Relaxed structures from a DFT study of the reaction Si-N + HF → Si-F + H-N of one molecule with one Si-N bond in hydrogenated amorphous silicon carbonitride (SiCN:H) with 39% H (modelled as Si36N22C28H54)

They can include metastable forms, forms that only their symmetry keeps from distorting, and reference structures, such as a clean host or a free molecule. Many lattices were held, and may come from another functional. Learned potentials proposed many of the starting structures, and made any amorphous part.

A cell of the film after the reaction (28 C, 1 F, 55 H, 22 N and 36 Si atoms), relaxed in r2SCAN+rVV10:
142
Lattice="11.2505 -0.0813 -0.3651 -0.0861 11.3931 0.3412 -0.3669 0.3356 11.7494" pbc="T T T"
Si 7.012 0.392 -0.059
H 9.004 2.766 0.138
H 3.554 0.798 0.24
C 9.331 3.813 0.16
H 10.864 5.638 0.17
Si 4.188 6.219 0.24
Si 10.996 7.926 0.158
H 6.016 1.445 0.279
Si 2.53 8.498 0.378
Si 5.416 8.968 0.388
H 9.332 9.544 0.495
N 9.504 8.575 0.734
N 2.694 6.848 0.845
N 1.027 9.083 0.936
Si 8.139 7.508 0.982
F 1.544 4.356 1.12
H 9.376 4.112 1.21
N -0.016 6.416 1.182
N 3.874 9.291 1.183
H 6.165 5.164 1.395
C 5.262 5.686 1.728
Si 1.565 5.886 1.655
C 6.6 8.357 1.683
H 8.792 11.169 1.764
C 7.711 11.319 1.888
H 7.7 0.796 2.21
H 4.646 4.935 2.246
H 9.507 6.043 2.219
N 8.674 6.605 2.388
H 10.571 7.673 2.505
Si 0.847 9.551 2.565
H 0.012 10.779 2.627
Si 7.037 9.822 2.811
Si 5.713 7.101 2.885
H 9.259 9.415 2.904
H 10.937 4.73 3.049
Si 3.87 9.267 2.954
H 2.238 1.014 3.2
N 2.069 5.687 3.266
N 0.138 8.176 3.293
H 5.164 11.359 3.333
H 4.117 3.02 3.36
N 2.308 9.8 3.442
H 9.569 1.1 3.638
H 9.352 4.218 3.649
N 4.165 7.645 3.585
C 5.336 10.294 3.56
H 1.821 4.785 3.679
C 8.56 9.272 3.747
C 10.422 4.27 3.894
H 10.78 3.243 3.987
Si 8.512 7.403 3.97
C 1.947 0.893 4.249
N 6.833 7.037 4.236
H 0.938 1.312 4.334
H 5.293 2.106 4.338
C 4.421 2.773 4.386
Si 2.965 6.641 4.401
C 9.248 0.699 4.606
H 6.026 4.955 4.56
H 8.186 0.943 4.742
H 5.357 10.212 4.657
Si 0.206 8.088 4.975
Si 1.763 10.503 4.96
Si 9.463 10.245 5.051
H 6.42 7.004 5.162
C 9.946 7.016 5.229
Si 2.999 1.984 5.275
Si 4.941 4.317 5.313
H 9.805 1.226 5.391
N 1.83 7.543 5.388
N 1.89 3.267 5.543
Si 10.512 5.237 5.486
N 3.593 5.444 5.536
C 0.035 9.936 5.454
H 0.975 2.909 5.81
H 8.339 4.413 6.228
Si 2.307 4.636 6.472
C 2.426 10.02 6.639
H 6.419 2.982 6.668
C 9.345 4.453 6.667
N 0.767 5.311 6.732
H 7.884 9.348 6.705
C 8.97 9.541 6.722
H 5.049 10.697 6.745
N 3.579 1.366 6.832
H 9.663 3.42 6.877
Si 9.859 7.878 6.93
C 5.606 3.671 6.962
H 6.934 5.97 6.989
Si 2.099 8.126 6.998
Si 0.636 10.069 7.235
Si 3.745 11.012 7.408
H 0.712 5.976 7.508
H 4.264 7.532 7.611
H 8.97 0.623 7.709
Si 4.253 2.695 7.816
C 0.418 8.275 7.841
H 6.493 8.458 7.942
Si 6.431 4.998 8.01
C 3.067 4.159 8.095
N 9.01 7.045 8.224
C 3.33 7.458 8.19
Si 9.341 10.603 8.212
Si 9.282 5.302 8.32
H 6.46 11.226 8.508
H 2.212 3.83 8.71
N 6.121 8.637 8.874
C -0.037 10.7 8.86
H 6.044 1.771 9.044
Si 3.688 5.706 8.996
H 8.039 3.421 9.126
C 7.842 4.504 9.143
H 10.563 5.051 9.052
N 5.421 5.896 9.077
N 3.818 10.464 9.059
C 4.981 1.867 9.3
H 0.289 11.639 9.32
Si 6.648 10.175 9.539
Si 3.511 8.762 9.562
Si 0.468 8.963 9.574
Si 8.875 7.949 9.742
C 8.457 9.815 9.651
Si 5.992 7.292 9.964
H 4.939 2.571 10.141
N 10.551 8.11 10.221
Si 4.233 11.63 10.292
N 1.995 8.917 10.398
H 2.431 1.665 10.484
H 8.969 10.292 10.491
H 7.655 1.348 10.78
C 3.285 5.268 10.766
H 3.84 4.323 10.857
H 2.231 5.026 10.929
Si 7.679 5.077 10.909
C 7.649 6.997 10.937
C 2.868 0.796 10.996
C 4.59 7.953 10.958
C 5.704 10.737 11.109
H 9.977 4.158 11.493
H 6.382 4.614 11.469
H 1.991 11.451 11.47

A cell of the film with the gas or its products, at a minimum along the reaction's path (28 C, 1 F, 55 H, 22 N and 36 Si atoms), relaxed in r2SCAN+rVV10:
142
Lattice="11.2074 -0.1609 0 -0.1613 11.5685 -0.4409 -0.002 -0.445 11.0987" pbc="T T T"
C 5.517 8.339 -0.253
C 0.968 7.947 -0.212
Si 3.689 2.132 -0.018
H 0.058 8.491 0.082
N 3.291 3.818 0.222
N 8.092 6.81 0.194
N 6.522 10.95 0.259
C 5.584 2.377 0.352
Si 4.624 6.848 0.41
Si 7.415 5.255 0.559
H 6.238 0.285 0.729
N 5.665 5.448 0.712
H 1.492 7.605 0.675
H 10.049 10.536 0.675
N 9.041 10.55 0.806
Si 2.833 11.007 0.843
H 8.518 7.293 0.981
Si 5.776 9.635 1.01
Si 4.827 3.982 1.08
H 5.857 1.799 1.245
N 3.152 1.175 1.326
H 0.597 11.155 1.412
H 2.978 8.075 1.731
N 4.27 10.225 1.669
H 0.268 2.14 1.934
C 3.648 7.239 1.929
N 7.04 9.086 2.045
C 1.401 10.68 1.977
H 1.163 9.613 2.085
H 9.149 4.609 2.247
C 8.054 4.655 2.21
H 3.045 6.36 2.179
H 7.678 3.642 2.414
Si 8.531 9.88 2.353
H 0.577 4.715 2.509
H 6.88 8.242 2.59
H 10.46 11.194 2.582
H 9.529 8.826 2.684
C 4.207 3.613 2.776
H 4.25 7.511 2.793
Si 3.447 1.908 2.934
H 3.47 4.391 3.01
H 7.707 5.302 3.026
H 5.722 1.245 3.32
Si 4.453 10.722 3.338
Si 0.429 2.526 3.362
N 0.497 4.239 3.402
H 4.974 3.658 3.55
H 1.351 7.178 3.689
C 4.772 0.961 3.793
H 5.781 7.465 3.843
N 8.466 10.888 3.881
C 1.959 1.72 4.096
Si 1.736 -0.193 4.157
H 9.415 2.274 4.178
H 3.979 6.114 4.153
Si 10.186 0.05 4.347
N 10.291 1.778 4.336
N 5.811 10.09 4.294
N 2.959 10.513 4.256
H 7.158 1.919 4.682
C 1.41 6.795 4.718
N 0.184 11.113 4.84
H 5.174 4.659 4.926
Si 0.579 5.126 4.883
H 9.47 5.799 4.897
Si 5.744 8.464 4.947
Si 7.117 11.088 5.012
H 10.825 9.45 5.09
Si 3.204 6.774 5.203
H 0.837 7.5 5.331
H 8.199 8.183 5.324
F 10.41 8.62 5.426
Si 4.996 1.276 5.611
C 6.854 1.369 5.583
C 10.08 5.202 5.586
H 9.59 4.234 5.734
Si 2.216 2.535 5.843
C 4.043 8.379 5.771
N 1.555 4.15 5.942
C 7.313 7.95 5.93
Si 3.402 10.166 5.886
H 7.241 6.857 6.03
H 7.319 4.57 6.058
Si 4.892 4.371 6.349
C 4.027 2.644 6.438
H 10.092 5.729 6.547
H 9.529 1.93 6.584
N 4.679 -0.095 6.715
C 3.696 5.799 6.828
H 0.177 2.173 6.882
C 6.716 4.155 6.878
C 7.3 10.659 6.907
Si 0.738 -0.113 7.016
C 1.13 1.682 7.126
Si 7.228 2.351 7.123
C 2.057 10.42 7.152
H 1.604 9.435 7.303
Si 2.073 5.019 7.362
Si 4.198 7.502 7.394
C 8.976 1.884 7.529
H 10.179 9.744 7.53
H 1.111 6.131 7.608
Si 7.194 8.86 7.555
C 10.344 10.818 7.688
H 6.97 4.742 7.767
Si 5.855 -0.172 8.008
N 5.673 8.131 8.036
Si 8.835 0.133 8.23
Si 4.445 2.275 8.27
H 9.504 2.493 8.272
C 6.144 1.597 8.457
H 0.697 8.781 8.718
H 10.791 10.895 8.696
Si 1.58 2.27 8.82
N 2.037 3.966 8.76
N 3.264 8.116 8.774
Si 2.953 11.02 8.767
N 4.648 3.854 8.948
C 4.769 10.59 8.979
H 6.939 6.234 9.156
H 9.122 8.583 9.23
C 3.125 1.317 9.343
H 5.567 4.092 9.307
C 8.047 8.813 9.323
H 7.955 4.067 9.375
Si 4.802 8.778 9.369
H 3.281 6.615 9.65
Si 1.825 8.603 9.657
H 0.458 2.079 9.785
Si 3.293 4.325 9.899
C 8.355 0.454 10.063
Si 6.968 1.865 10.133
Si 7.205 7.316 10.139
H 5.148 -0.356 10.29
C 7.89 3.535 10.334
H 0.637 6.613 10.334
N 2.368 10.162 10.277
N 3.436 5.912 10.376
H 9.261 0.92 10.491
Si 8.001 10.381 10.521
H 8.943 3.301 10.567

A cell of the film with the gas or its products, at a minimum along the reaction's path (28 C, 1 F, 55 H, 22 N and 36 Si atoms), relaxed in r2SCAN+rVV10:
142
Lattice="11.2074 -0.1609 0 -0.1613 11.5685 -0.4409 -0.002 -0.445 11.0987" pbc="T T T"
C 5.517 8.378 -0.31
C 1.001 8.012 -0.198
Si 3.748 2.182 -0.009
N 8.121 6.851 0.121
H 0.092 8.56 0.092
N 3.358 3.866 0.226
N 6.586 10.989 0.292
C 5.649 2.42 0.355
Si 4.646 6.893 0.386
Si 7.452 5.303 0.517
H 6.299 0.324 0.718
N 5.708 5.502 0.683
H 1.525 7.681 0.692
H 10.104 10.484 0.685
N 9.091 10.494 0.778
Si 2.824 11.087 0.846
H 8.657 7.306 0.854
Si 5.739 9.673 0.946
Si 4.889 4.029 1.078
N 3.178 1.248 1.328
H 5.924 1.846 1.251
H 0.568 11.307 1.543
N 4.264 10.282 1.626
H 3.021 8.117 1.736
C 3.683 7.272 1.915
H 0.248 2.084 2.008
N 6.947 9.039 1.966
C 1.415 10.796 2.015
H 3.071 6.391 2.14
H 1.173 9.731 2.118
C 8.107 4.766 2.18
H 9.201 4.8 2.203
Si 8.483 9.729 2.209
H 6.848 8.099 2.336
H 7.811 3.736 2.419
H 9.269 8.521 2.576
C 4.27 3.665 2.776
H 11.028 4.27 2.803
H 4.282 7.514 2.789
Si 3.473 1.975 2.941
H 3.542 4.453 3.005
H 7.729 5.413 2.982
H 10.478 10.144 2.966
H 5.755 1.317 3.301
Si 4.498 10.754 3.3
Si 0.34 2.272 3.484
H 5.035 3.703 3.553
N 0.195 3.998 3.641
H 1.332 7 3.615
C 4.814 1.001 3.772
H 9.387 1.359 3.802
H 5.773 7.437 3.818
N 8.352 10.621 3.857
C 2.026 1.763 4.138
H 3.9 6.104 4.141
Si 1.868 -0.136 4.208
N 10.288 1.085 4.201
N 3.07 10.53 4.239
Si 10.18 10.904 4.201
H 8.376 9.682 4.309
N 5.799 10.075 4.278
H 7.214 1.942 4.657
C 1.327 6.722 4.68
H 5.19 4.718 4.931
Si 5.716 8.441 4.91
N 0.528 11.116 4.947
Si 0.49 5.042 4.99
Si 7.03 11.11 5.03
H 9.384 5.696 5.105
Si 3.139 6.767 5.2
H 0.734 7.497 5.187
H 8.185 8.027 5.304
F 9.826 9.645 5.354
C 6.891 1.392 5.549
Si 5.026 1.312 5.595
C 4.022 8.37 5.744
C 10.073 5.242 5.83
Si 2.258 2.55 5.879
C 7.282 7.921 5.917
Si 3.465 10.186 5.877
N 1.571 4.15 5.995
H 7.342 4.579 6.014
H 7.134 6.844 6.084
H 9.618 4.309 6.179
Si 4.919 4.404 6.35
C 4.075 2.673 6.444
H 9.563 1.89 6.521
N 4.756 -0.072 6.703
H 10.154 5.926 6.681
C 6.757 4.172 6.849
C 3.699 5.816 6.831
H 0.228 2.136 6.929
C 7.336 10.682 6.89
Si 0.88 -0.115 7.062
Si 7.28 2.368 7.099
C 1.204 1.696 7.179
C 2.186 10.447 7.208
H 1.723 9.467 7.344
Si 2.094 5.037 7.394
Si 4.194 7.523 7.371
C 9.031 1.888 7.481
Si 7.203 8.885 7.518
H 1.136 6.153 7.64
H 7.039 4.76 7.729
H 10.306 9.786 7.673
C 10.45 10.87 7.74
Si 5.904 -0.134 8.019
N 5.672 8.177 7.987
Si 8.91 0.145 8.208
H 9.579 2.506 8.202
Si 4.502 2.316 8.274
C 6.202 1.634 8.45
H 0.718 8.833 8.725
N 2.075 3.994 8.792
N 3.276 8.15 8.76
Si 3.03 11.065 8.793
Si 1.635 2.298 8.856
N 4.697 3.902 8.94
C 4.838 10.628 8.997
H 6.917 6.27 9.114
H 11.026 -0.518 9.192
H 9.129 8.599 9.192
H 5.616 4.147 9.295
Si 4.813 8.811 9.328
C 8.055 8.839 9.284
C 3.198 1.36 9.357
H 8.028 4.083 9.354
H 3.297 6.654 9.638
Si 1.852 8.659 9.658
H 0.532 2.098 9.841
Si 3.341 4.363 9.903
C 8.406 0.47 10.048
Si 7.025 1.895 10.125
Si 7.204 7.352 10.091
H 5.234 -0.341 10.317
C 7.946 3.563 10.318
N 2.407 10.213 10.28
N 3.454 5.954 10.367
H 0.67 6.671 10.359
H 9.315 0.93 10.479
Si 8.036 10.394 10.497
H 8.996 3.334 10.573

A cell of the film after the reaction (28 C, 1 F, 55 H, 22 N and 36 Si atoms), relaxed in r2SCAN+rVV10:
142
Lattice="11.2074 -0.1609 0 -0.1613 11.5685 -0.4409 -0.002 -0.445 11.0987" pbc="T T T"
C 5.524 8.34 -0.301
C 1.006 7.973 -0.193
Si 3.741 2.145 -0.009
N 8.128 6.812 0.128
H 0.086 8.507 0.088
N 3.351 3.83 0.234
N 6.609 10.948 0.327
C 5.641 2.378 0.357
Si 4.651 6.853 0.391
Si 7.459 5.263 0.525
H 10.108 10.324 0.645
H 6.283 0.259 0.685
N 5.713 5.462 0.681
H 1.533 7.659 0.703
N 9.1 10.396 0.755
Si 2.831 11.044 0.845
H 8.619 7.288 0.879
Si 5.754 9.623 0.967
Si 4.891 3.991 1.075
N 3.192 1.205 1.334
H 5.907 1.798 1.25
H 0.586 11.293 1.502
N 4.273 10.241 1.634
H 3.034 8.079 1.754
C 3.695 7.23 1.926
H 0.337 2.107 1.969
N 6.967 8.999 1.991
C 1.409 10.765 1.999
H 1.133 9.708 2.104
H 9.19 4.643 2.232
C 8.097 4.702 2.191
H 3.082 6.351 2.154
Si 8.447 9.804 2.262
H 7.712 3.698 2.425
H 6.866 8.087 2.424
H 0.289 4.581 2.614
C 4.3 3.625 2.779
H 4.302 7.469 2.796
Si 3.508 1.933 2.942
H 9.262 8.733 2.886
H 10.405 10.5 2.868
H 3.574 4.409 3.032
H 7.756 5.372 2.991
H 5.779 1.272 3.32
Si 4.5 10.716 3.311
H 8.086 0.386 3.395
Si 0.449 2.39 3.427
H 5.08 3.657 3.541
N 0.38 4.117 3.512
N 8.208 11.138 3.507
H 1.306 7.112 3.696
C 4.834 0.96 3.785
H 5.784 7.41 3.844
H 9.458 1.876 4.05
C 2.055 1.743 4.124
H 3.881 6.077 4.147
Si 1.841 -0.165 4.192
N 3.051 10.503 4.238
N 10.344 1.426 4.284
N 5.821 10.048 4.29
Si 10.247 -0.327 4.535
H 7.173 1.965 4.704
C 1.338 6.764 4.739
H 5.188 4.694 4.94
Si 0.537 5.064 4.949
Si 5.741 8.422 4.931
N 0.433 11.124 4.884
H 9.411 5.696 5.027
Si 7.069 11.1 4.996
Si 3.155 6.759 5.216
H 0.763 7.497 5.321
H 8.192 8.149 5.282
F 9.397 10.254 5.262
Si 5.019 1.285 5.612
C 6.876 1.387 5.59
C 10.062 5.14 5.713
C 4.039 8.352 5.755
Si 2.257 2.531 5.872
H 9.602 4.163 5.894
C 7.323 7.928 5.915
Si 3.451 10.16 5.877
N 1.571 4.138 5.98
H 7.342 4.562 6.049
H 7.25 6.839 6.04
Si 4.915 4.381 6.36
C 4.067 2.651 6.451
H 9.559 1.895 6.564
N 4.727 -0.094 6.711
H 10.086 5.684 6.664
C 3.695 5.795 6.84
H 0.223 2.132 6.91
C 6.747 4.157 6.879
C 7.308 10.663 6.892
Si 0.837 -0.135 7.016
Si 7.266 2.352 7.134
C 1.189 1.673 7.161
C 2.147 10.418 7.183
H 1.688 9.437 7.33
Si 2.086 5.011 7.393
Si 4.198 7.498 7.382
C 9.016 1.865 7.516
Si 7.199 8.866 7.522
H 1.121 6.122 7.64
H 10.26 9.738 7.569
C 10.423 10.815 7.705
H 7.014 4.752 7.759
Si 5.887 -0.162 8.018
N 5.678 8.141 7.999
Si 8.89 0.107 8.209
Si 4.488 2.287 8.281
H 9.562 2.467 8.252
C 6.184 1.604 8.467
H 0.715 8.791 8.727
H 10.853 10.915 8.719
Si 1.62 2.265 8.845
N 2.063 3.964 8.79
N 3.277 8.122 8.767
Si 3.007 11.032 8.781
N 4.683 3.872 8.949
C 4.821 10.596 8.999
H 6.921 6.225 9.123
H 9.129 8.566 9.182
H 5.601 4.111 9.31
Si 4.816 8.779 9.339
C 8.054 8.8 9.277
C 3.18 1.327 9.357
H 8.029 4.037 9.363
H 3.297 6.62 9.646
Si 1.849 8.624 9.661
H 0.511 2.063 9.823
Si 3.328 4.33 9.909
C 8.397 0.422 10.054
Si 7.019 1.852 10.135
Si 7.209 7.312 10.093
H 5.201 -0.359 10.316
C 7.947 3.519 10.328
N 2.395 10.182 10.278
N 3.449 5.92 10.377
H 0.693 6.622 10.371
H 9.308 0.884 10.48
Si 8.044 10.338 10.498
H 8.996 3.287 10.581

A cell of the film with the gas or its products, at a minimum along the reaction's path (28 C, 1 F, 55 H, 22 N and 36 Si atoms), relaxed in r2SCAN+rVV10:
142
Lattice="11.5693 0.2679 -0.4327 0.2692 11.4984 0.0281 -0.4302 0.0328 11.6362" pbc="T T T"
H 5.542 7.875 -0.165
C 7.863 11.11 0.112
Si 8.806 1.026 0.312
H 8.262 3.441 0.283
N 4.95 3.032 0.401
C 5.399 6.938 0.382
H 0.383 3.504 0.573
H 0.546 5.462 0.691
H 11.412 8.493 0.709
H 3.569 9.783 0.69
C 0.173 2.458 0.779
C 8.006 2.636 0.991
Si 3.406 3.717 0.956
Si 3.691 6.834 1.109
C 0.732 8.867 1.118
H 4.775 10.864 1.07
C 5.04 0.298 1.235
Si 1.757 1.551 1.187
H 11.008 2.743 1.15
H 6.142 6.896 1.184
Si 0.344 10.708 1.189
C 10.16 0.325 1.549
Si 6.267 3.119 1.564
Si 6.966 11.065 1.814
N 1.777 11.459 1.838
H 10.706 1.217 1.887
H 8.573 2.886 1.906
H 6.422 4.549 1.949
C 3.343 5.239 1.973
C 2.89 2.445 2.274
H 4.045 8.96 2.322
H 11.541 6.902 2.447
C 3.451 8.056 2.507
Si 4.298 1.282 2.606
H 4.26 5.088 2.573
Si 1.638 8.468 2.716
N 6.261 9.814 2.85
N 7.777 0.397 2.964
N 5.708 2.243 2.979
H 6.857 9.03 3.119
Si 9.672 11.296 3.227
H 9.625 9.807 3.3
Si 2.099 5.502 3.448
C 0.894 6.918 3.396
Si 2.1 11.354 3.52
H 5.609 6.772 3.681
N 1.434 9.8 3.815
C 3.634 0.102 3.908
Si 2.069 2.675 3.911
N 1.122 4.128 3.917
Si 6.861 1.457 4.001
N 1.018 1.28 4.134
Si 4.278 7.338 4.064
Si 5.325 10.397 4.249
H 7.285 3.634 4.293
H 0.632 7.056 4.455
N 7.713 2.782 4.657
H 10.757 5.744 4.699
N 3.318 5.932 4.668
H 1.116 9.526 4.732
N 10.521 11.751 4.792
Si 11.358 1.605 4.902
N 10.484 3.109 4.922
H 5.418 4.4 4.884
C 5.894 0.395 5.17
C 4.725 8.823 5.183
Si -0.032 4.237 5.26
H 9.518 8.666 5.269
C 3.211 2.784 5.436
Si 4.143 1.077 5.469
Si 4.071 4.54 5.492
H 8.568 5.611 5.553
Si 8.94 3.15 5.796
H 3.843 9.122 5.768
H 5.481 8.483 5.908
H 8.321 9.798 5.92
H 6.49 0.232 6.075
C 9.308 9.354 6.095
H 1.507 10.167 6.221
Si 10.638 10.657 6.232
H 0.78 8.544 6.32
C 8.642 4.895 6.38
N 0.932 4.232 6.704
N 0.723 1.47 6.801
H 1.476 5.085 6.846
C 0.772 9.552 6.76
Si 1.901 2.797 6.878
H 7.695 4.927 6.932
N 3.782 0.293 6.952
H 9.257 8.764 7.016
H 4.451 10.853 7.007
H 9.436 5.237 7.054
N 8.512 2.116 7.183
N 4.172 4.92 7.161
H 7.546 2.449 7.318
H 4.022 5.861 7.513
H 5.44 2.774 7.774
C 10.622 11.526 7.921
H 7.163 11.03 7.973
Si 4.374 3.672 8.329
H 2.899 8.726 8.266
Si 0.32 0.869 8.356
Si 8.798 0.943 8.426
Si 1.667 9.541 8.397
Si 3.282 0.797 8.503
C 2.812 2.633 8.488
N 7.746 11.347 8.743
H 0.642 6.127 8.796
H 11.216 5.01 8.851
C 2.034 11.295 8.9
H 9.271 8.634 9.186
H 5.566 1.137 9.327
F 3.51 6.626 9.293
H 10.771 6.668 9.341
Si 10.905 10.373 9.438
N 0.179 2.195 9.538
H 4.856 4.207 9.616
C 0.037 5.712 9.608
N 0.624 8.904 9.674
C 4.661 0.723 9.779
H 6.657 9.287 9.866
C 9.404 9.385 9.981
H 5.164 11.164 10.004
Si 1.783 2.716 10.056
H 8.506 2.673 10.095
H 2.974 6.782 10.113
Si 7.769 10.247 10.122
C 8.988 1.687 10.184
Si 10.789 1.852 10.447
H 3.574 9.48 10.629
Si 1.904 11.29 10.726
H 9.666 8.82 10.882
N 1.993 4.091 11.135
C 0.042 11.304 11.095
H 6.337 0.194 11.244
Si 1.039 5.537 11.153
Si 1.368 8.552 11.234
C 2.305 1.399 11.265
H 5.155 6.146 11.321
C 2.76 9.748 11.314
Si 4.143 1.418 11.442
N 2.059 6.948 11.398

A cell of the film after the reaction (28 C, 1 F, 55 H, 22 N and 36 Si atoms), relaxed in r2SCAN+rVV10:
142
Lattice="11.5693 0.2679 -0.4327 0.2692 11.4984 0.0281 -0.4302 0.0328 11.6362" pbc="T T T"
C 7.822 11.113 0.041
Si 8.799 0.999 0.233
H 8.278 3.419 0.214
N 4.936 2.986 0.288
H 3.52 9.582 0.517
H 0.316 3.485 0.591
C 0.143 2.424 0.732
H 6.768 6.265 0.694
H 11.462 8.448 0.693
H 0.549 5.417 0.813
C 8.01 2.607 0.909
Si 3.422 3.739 0.865
C 0.774 8.822 0.996
H 4.705 10.825 1.04
Si 1.744 1.537 1.113
H 10.981 2.654 1.104
Si 0.353 10.664 1.1
C 4.993 0.257 1.175
H 6.594 7.912 1.289
Si 6.261 3.075 1.448
Si 4.484 6.781 1.424
C 10.153 0.269 1.462
C 6.361 6.863 1.514
H 10.71 1.155 1.797
H 8.551 2.855 1.84
H 6.423 4.482 1.844
Si 6.937 11.068 1.762
N 1.771 11.444 1.765
C 3.563 5.224 1.952
C 2.884 2.458 2.184
H 6.861 6.583 2.438
H 4.209 8.996 2.394
Si 4.285 1.287 2.53
C 3.655 8.054 2.498
Si 1.787 8.434 2.548
H 4.318 4.78 2.635
H 0.088 6.641 2.731
N 7.767 0.417 2.883
N 5.702 2.235 2.883
N 6.272 9.852 2.875
Si 9.654 11.301 3.149
H 6.928 9.136 3.195
C 1.004 6.923 3.254
H 9.589 9.816 3.27
Si 2.191 5.519 3.357
Si 2.116 11.346 3.442
N 1.55 9.744 3.693
Si 2.076 2.685 3.831
N 1.168 4.159 3.824
C 3.636 0.147 3.858
Si 6.862 1.484 3.921
N 1.026 1.283 4.058
H 7.37 3.659 4.105
H 5.657 6.855 4.084
Si 4.283 7.408 4.204
Si 5.321 10.46 4.246
H 0.734 7.09 4.307
N 7.727 2.813 4.55
H 10.792 5.795 4.57
H 1.384 9.39 4.624
N 10.223 0.302 4.671
N 3.315 5.963 4.662
Si 11.351 1.64 4.811
N 10.495 3.159 4.816
H 5.42 4.428 4.915
C 5.898 0.467 5.129
Si -0.008 4.282 5.152
H 9.44 8.694 5.226
C 4.636 8.958 5.258
Si 4.141 1.135 5.412
C 3.198 2.822 5.386
H 8.564 5.651 5.378
Si 4.05 4.561 5.476
Si 8.945 3.203 5.693
H 3.729 9.339 5.746
H 8.258 9.876 5.815
H 6.489 0.335 6.041
C 9.234 9.419 6.019
H 5.332 8.664 6.06
H 1.407 10.253 6.067
Si 10.584 10.704 6.135
C 8.636 4.963 6.227
H 0.698 8.61 6.159
N 0.92 4.28 6.625
C 0.715 9.607 6.621
N 0.699 1.511 6.726
Si 1.874 2.833 6.821
H 7.682 5.007 6.768
H 1.475 5.129 6.764
N 3.8 0.347 6.892
H 9.418 5.332 6.899
H 9.159 8.872 6.965
H 4.518 10.931 6.96
N 8.509 2.219 7.121
N 4.086 4.961 7.151
H 7.588 2.64 7.312
H 4.198 5.938 7.404
C 10.569 11.58 7.819
H 7.102 11.105 7.89
H 5.503 2.985 8.139
H 2.783 8.667 8.169
Si 0.287 0.886 8.272
Si 8.762 0.999 8.334
Si 1.586 9.56 8.263
Si 3.254 0.812 8.435
C 2.782 2.654 8.44
Si 4.272 3.793 8.412
N 7.705 11.403 8.652
H -0.195 4.953 8.848
C 2.004 11.296 8.794
H 9.236 8.638 9.149
H 5.535 1.086 9.269
Si 10.83 10.42 9.326
C 10.984 5.464 9.41
H 10.501 6.449 9.35
N 0.156 2.18 9.477
N 0.5 8.96 9.493
C 4.621 0.682 9.709
H 4.475 4.546 9.666
H 10.226 4.716 9.659
H 6.595 9.336 9.747
C 9.345 9.43 9.905
H 5.093 11.113 9.919
Si 1.747 2.686 10.011
Si 7.712 10.285 10.025
C 8.969 1.688 10.111
H 8.491 2.678 10.053
Si 10.77 1.837 10.385
H 3.515 9.395 10.449
H 2.53 6.663 10.454
Si 1.873 11.234 10.628
H 9.623 8.92 10.835
N 1.623 6.818 10.888
Si 1.256 8.473 11.017
C 0.016 11.29 11.014
N 1.922 4.057 11.098
Si 0.767 5.369 11.106
C 2.698 9.632 11.14
H 6.297 0.218 11.197
C 2.276 1.346 11.189
Si 4.105 1.365 11.369
F 4.082 7.058 11.45
